Relaxed structures from a DFT study of atomic N adsorbed on bare Ge(100), with buckled dimers (p(2×2))

They can include metastable forms and reference structures, such as a clean host or a free molecule. Learned potentials proposed many of the starting structures, and made any amorphous part.

A slab (Ge56H16N, net moment 1 μB), relaxed in r2SCAN+rVV10 with the first 32 atoms held:
73
Lattice="11.3135 0 0 0 11.3135 0 0 0 27" pbc="T T F"
H 3.683 0.842 5.007
H 9.322 0.855 5
H 4.815 1.974 5.007
H 10.459 1.992 5
H 0.855 3.665 5
H 6.498 3.683 5.007
H 1.992 4.802 5
H 7.63 4.815 5.007
H 3.665 6.511 5
H 9.34 6.498 5.007
H 4.802 7.649 5
H 10.472 7.63 5.007
H 0.842 9.34 5.007
H 6.511 9.322 5
H 1.974 10.472 5.007
H 7.649 10.459 5
Ge 2.828 0 5.938
Ge 8.485 0 5.938
Ge 0 2.828 5.938
Ge 5.657 2.828 5.938
Ge 2.828 5.657 5.938
Ge 8.485 5.657 5.938
Ge 0 8.485 5.938
Ge 5.657 8.485 5.938
Ge 1.414 1.414 7.353
Ge 7.071 1.414 7.353
Ge 4.243 4.243 7.353
Ge 9.899 4.243 7.353
Ge 1.414 7.071 7.353
Ge 7.071 7.071 7.353
Ge 4.243 9.899 7.353
Ge 9.899 9.899 7.353
Ge 2.749 2.923 8.721
Ge 8.533 2.774 8.76
Ge 5.664 5.646 8.752
Ge 0.005 5.652 8.751
Ge 2.887 8.445 8.778
Ge 8.42 8.536 8.77
Ge 0.014 11.302 8.778
Ge 5.644 11.307 8.777
Ge 4.212 1.533 10.009
Ge 7.105 4.21 10.09
Ge 9.878 7.088 10.06
Ge 1.477 9.883 10.143
Ge 9.911 1.365 10.258
Ge 1.365 4.265 10.266
Ge 4.263 6.999 10.253
Ge 7.009 9.9 10.302
Ge 2.709 0.26 11.441
Ge 5.675 2.813 11.476
Ge 8.544 5.614 11.453
Ge 0.002 8.455 11.452
Ge 11.272 2.825 11.718
Ge 2.842 5.614 11.722
Ge 5.758 8.291 11.745
Ge 8.485 11.276 11.724
N 4.202 11.029 12.382
Ge 7.088 1.516 13.039
Ge 1.397 7.143 13.022
Ge 9.906 9.722 13.045
Ge 4.225 4.067 13.087
Ge 9.717 4.148 13.068
Ge 7.329 6.993 13.076
Ge 1.498 1.575 13.167
Ge 4.243 9.424 13.312
Ge 0.74 10.655 13.749
Ge 4.885 0.686 13.84
Ge 6.394 4.878 13.844
Ge 10.583 6.288 13.845
Ge 8.036 3.176 14.671
Ge 8.964 8.032 14.696
Ge 2.231 8.87 14.661
Ge 3.23 2.439 14.767

A slab (Ge56H16N, net moment 1 μB), relaxed in r2SCAN+rVV10 with the first 32 atoms held:
73
Lattice="11.3135 0 0 0 11.3135 0 0 0 27" pbc="T T F"
H 3.683 0.842 5.007
H 9.322 0.855 5
H 4.815 1.974 5.007
H 10.459 1.992 5
H 0.855 3.665 5
H 6.498 3.683 5.007
H 1.992 4.802 5
H 7.63 4.815 5.007
H 3.665 6.511 5
H 9.34 6.498 5.007
H 4.802 7.649 5
H 10.472 7.63 5.007
H 0.842 9.34 5.007
H 6.511 9.322 5
H 1.974 10.472 5.007
H 7.649 10.459 5
Ge 2.828 0 5.938
Ge 8.485 0 5.938
Ge 0 2.828 5.938
Ge 5.657 2.828 5.938
Ge 2.828 5.657 5.938
Ge 8.485 5.657 5.938
Ge 0 8.485 5.938
Ge 5.657 8.485 5.938
Ge 1.414 1.414 7.353
Ge 7.071 1.414 7.353
Ge 4.243 4.243 7.353
Ge 9.899 4.243 7.353
Ge 1.414 7.071 7.353
Ge 7.071 7.071 7.353
Ge 4.243 9.899 7.353
Ge 9.899 9.899 7.353
Ge 8.522 2.803 8.763
Ge 2.782 2.875 8.759
Ge 0.008 5.649 8.763
Ge 5.663 5.662 8.759
Ge 2.854 8.448 8.764
Ge 8.442 8.528 8.765
Ge 5.666 11.305 8.759
Ge 11.308 11.307 8.758
Ge 4.219 1.438 10.075
Ge 7.108 4.245 10.122
Ge 9.88 7.09 10.092
Ge 1.411 9.861 10.122
Ge 9.918 1.386 10.221
Ge 4.27 7.051 10.223
Ge 1.393 4.264 10.262
Ge 7.049 9.922 10.258
Ge 2.831 0 11.471
Ge 5.656 2.825 11.472
Ge 8.515 5.688 11.537
Ge 11.281 8.454 11.538
Ge 8.497 0.01 11.692
Ge 0.009 2.782 11.686
Ge 2.875 5.647 11.688
Ge 5.648 8.473 11.692
Ge 7.106 1.551 13.042
Ge 9.71 4.099 13.005
Ge 1.557 7.258 13.007
Ge 4.106 9.866 13.041
Ge 1.576 1.446 13.058
Ge 4.209 4.079 13.06
Ge 7.187 7.117 13.086
Ge 9.848 9.781 13.087
Ge 4.968 0.69 13.827
Ge 6.35 4.949 13.806
Ge 0.703 10.619 13.801
Ge 11.017 5.951 13.976
Ge 3.273 2.381 14.672
Ge 8.021 3.254 14.66
N 9.908 7.053 14.712
Ge 2.401 8.951 14.657
Ge 8.637 8.329 14.929

A slab (Ge56H16), relaxed in r2SCAN+rVV10 with the first 32 atoms held:
72
Lattice="11.3135 0 0 0 11.3135 0 0 0 27" pbc="T T F"
H 3.683 0.842 5.007
H 9.322 0.855 5
H 4.815 1.974 5.007
H 10.459 1.992 5
H 0.855 3.665 5
H 6.498 3.683 5.007
H 1.992 4.802 5
H 7.63 4.815 5.007
H 3.665 6.511 5
H 9.34 6.498 5.007
H 4.802 7.649 5
H 10.472 7.63 5.007
H 0.842 9.34 5.007
H 6.511 9.322 5
H 1.974 10.472 5.007
H 7.649 10.459 5
Ge 2.828 0 5.938
Ge 8.485 0 5.938
Ge 0 2.828 5.938
Ge 5.657 2.828 5.938
Ge 2.828 5.657 5.938
Ge 8.485 5.657 5.938
Ge 0 8.485 5.938
Ge 5.657 8.485 5.938
Ge 1.414 1.414 7.353
Ge 7.071 1.414 7.353
Ge 4.243 4.243 7.353
Ge 9.899 4.243 7.353
Ge 1.414 7.071 7.353
Ge 7.071 7.071 7.353
Ge 4.243 9.899 7.353
Ge 9.899 9.899 7.353
Ge 11.307 0.006 8.764
Ge 8.514 2.799 8.756
Ge 2.793 2.867 8.761
Ge 0.018 5.645 8.758
Ge 5.638 5.676 8.763
Ge 2.873 8.44 8.762
Ge 8.446 8.521 8.761
Ge 5.668 11.296 8.758
Ge 4.232 1.426 10.08
Ge 7.081 4.233 10.086
Ge 9.887 7.081 10.08
Ge 1.439 9.874 10.09
Ge 9.907 1.406 10.244
Ge 1.416 4.276 10.263
Ge 4.255 7.058 10.281
Ge 7.036 9.897 10.263
Ge 2.823 0.01 11.473
Ge 5.599 2.882 11.464
Ge 8.431 5.715 11.463
Ge 11.303 8.49 11.472
Ge 0.012 2.821 11.687
Ge 8.492 11.301 11.688
Ge 2.847 5.641 11.756
Ge 5.671 8.465 11.756
Ge 7.003 1.452 13.032
Ge 9.855 4.305 13.03
Ge 1.559 1.46 13.065
Ge 4.313 4.161 13.115
Ge 7.151 7 13.115
Ge 1.453 7.235 13.062
Ge 9.852 9.753 13.064
Ge 4.074 9.854 13.063
Ge 7.643 3.664 13.847
Ge 0.679 10.633 13.833
Ge 4.831 0.719 13.852
Ge 10.589 6.476 13.852
Ge 5.987 5.326 14.615
Ge 3.234 2.471 14.658
Ge 8.841 8.079 14.658
Ge 2.363 8.944 14.671
